Relaxed structures: F-43m ZnS(110) on R-3m GeSb2Te4(0001)

4 cells of ZnS(110) on 5 of GeSb2Te4(0001), with [1-10] along [10-10]; the film is strained by −0.9% and −2.9% in the plane and +1.3% along its normal. The learned potential PET-MAD placed the film on the substrate, for up to three pairs of terminations. DFT then relaxed up to 6 Å on each side of the interface, with the rest of the substrate held and the rest of the film rigid, and the same atoms of each slab alone.

The strained slab of F-43m ZnS(110) alone (40 S and 40 Zn atoms), relaxed in r2SCAN+rVV10:
80
Lattice="0 7.3783 0 -10.6496 -3.6891 0 0 0 30.72" pbc="T T F"
S -9.981 -0.605 6.561
S -4.657 -0.605 6.561
S -9.98 3.084 6.561
S -4.657 3.084 6.561
Zn -5.751 1.24 7.153
Zn -0.425 1.24 7.153
Zn -5.751 4.93 7.153
Zn -0.425 4.929 7.153
Zn -8.806 -0.607 8.539
Zn -3.482 -0.607 8.539
Zn -8.807 3.082 8.539
Zn -3.482 3.083 8.539
S -7.425 -2.452 8.666
S -7.426 1.238 8.666
S -2.101 1.238 8.666
S -2.101 4.927 8.666
S -10.062 -0.611 10.533
S -4.737 -0.61 10.533
S -10.062 3.078 10.532
S -4.737 3.079 10.533
Zn -6.117 1.234 10.583
Zn -0.792 1.234 10.583
Zn -6.116 4.923 10.583
Zn -0.791 4.923 10.583
S -7.422 -2.462 12.476
Zn -8.793 -0.617 12.477
Zn -3.469 -0.617 12.477
S -7.422 1.227 12.476
S -2.097 1.227 12.476
Zn -8.793 3.072 12.477
Zn -3.469 3.072 12.477
S -2.097 4.917 12.476
S -10.084 -0.617 14.4
S -4.759 -0.617 14.4
Zn -6.131 1.227 14.4
Zn -0.806 1.228 14.4
S -10.084 3.072 14.4
S -4.759 3.072 14.4
Zn -6.131 4.917 14.4
Zn -0.806 4.917 14.4
S -7.422 -2.462 16.323
Zn -8.793 -0.617 16.323
Zn -3.469 -0.617 16.323
S -7.422 1.227 16.323
S -2.097 1.227 16.323
Zn -8.793 3.072 16.323
Zn -3.469 3.072 16.323
S -2.097 4.917 16.323
S -10.084 -0.617 18.246
S -4.759 -0.617 18.246
Zn -6.131 1.227 18.247
Zn -0.806 1.228 18.247
S -10.084 3.072 18.246
S -4.759 3.072 18.246
Zn -6.131 4.917 18.247
Zn -0.806 4.917 18.247
Zn -8.781 -0.611 20.137
Zn -3.456 -0.611 20.137
Zn -8.781 3.079 20.137
Zn -3.456 3.078 20.137
S -7.402 -2.455 20.192
S -7.402 1.234 20.192
S -2.077 1.234 20.192
S -2.077 4.923 20.192
S -10.09 -0.607 22.056
S -4.765 -0.607 22.056
S -10.09 3.082 22.056
S -4.765 3.082 22.056
Zn -6.146 1.238 22.182
Zn -0.821 1.238 22.182
Zn -6.146 4.927 22.182
Zn -0.821 4.927 22.182
Zn -8.415 -0.605 23.567
Zn -3.091 -0.605 23.567
Zn -8.415 3.084 23.567
Zn -3.091 3.084 23.567
S -7.319 -2.451 24.159
S -7.319 1.238 24.159
S -1.995 1.238 24.159
S -1.995 4.928 24.159
